Relaxed surfaces of GdLuRbCsO4 (Pmma)

Miller indices refer to the conventional cell with roughly a = 13.3 Å, b = 3.5 Å, c = 6.0 Å. A slab's termination, or an adsorbate's site, needn't be the most stable one. Unless it was free, the lattice is the bulk crystal's, which may come from another functional.

A (100) slab (4 Cs, 4 Gd, 4 Lu, 16 O and 4 Rb atoms), relaxed in r2SCAN+rVV10:
32
Lattice="6.9586 0 0 -3.4738 6.0294 0 0 0 29.6359" pbc="T T F"
Cs 1.732 5.301 8.395
Rb -1.734 5.065 8.557
O -0.023 4.104 10.321
O 3.518 4.062 10.321
O 1.776 0.883 10.437
O 5.187 0.95 10.448
Gd 1.74 2.972 11.382
Lu 5.222 2.97 11.451
Lu 0.008 6.014 11.576
Gd 3.481 6.021 11.598
O 3.53 2.003 12.586
O -0.048 2.067 12.615
O -1.676 4.928 12.654
O 1.684 4.991 12.685
Cs 1.749 0.966 14.843
Rb -0.001 3.985 14.758
Cs 3.491 3.98 14.793
Rb 5.215 0.971 14.878
O 3.54 1.913 16.982
O -0.059 1.976 16.951
O -1.686 5.017 17.05
O 1.694 5.082 17.021
Gd 1.738 3.006 18.038
Lu 5.225 3 18.06
Lu 0.005 5.985 18.184
Gd 3.483 5.986 18.254
O 3.518 3.898 19.199
O -0.029 3.965 19.188
O 1.776 1.047 19.315
O 5.193 1.09 19.315
Rb 3.482 2.05 21.079
Cs -0.01 2.286 21.241

A (100) slab (4 Cs, 4 Gd, 4 Lu, 16 O and 4 Rb atoms, net moment 1.1 μB), relaxed in r2SCAN+rVV10 with the first 12 atoms held:
32
Lattice="6.9586 0 0 -3.4738 6.0294 0 0 0 27.4697" pbc="T T F"
Gd 0 0 11.504
Lu 3.479 0 11.504
Lu -1.737 3.015 11.504
Gd 1.742 3.015 11.504
O 3.527 1.983 12.625
O -1.689 4.998 12.625
O -0.048 2.039 12.652
O 1.694 5.053 12.652
Cs 1.751 0.999 14.818
Rb 5.214 1.009 14.818
Rb -0.003 4.023 14.818
Cs 3.493 4.014 14.818
Cs -0.022 2.024 8.141
Cs 1.72 5.038 8.141
Rb 3.469 2.017 8.419
Rb -1.747 5.031 8.419
O 1.781 0.981 10.272
O 5.188 1.023 10.254
O -0.029 4.038 10.254
O 3.524 3.996 10.272
O -0.044 2.036 16.784
O 3.539 1.976 16.774
O -1.677 4.991 16.774
O 1.699 5.051 16.784
Lu -1.727 3.009 18.03
Lu 0.016 6.024 18.03
Gd 1.764 3.002 18.135
Gd -3.452 6.017 18.135
O 1.818 0.96 18.917
O 5.175 1.031 18.899
O -0.042 4.046 18.899
O 3.56 3.975 18.917
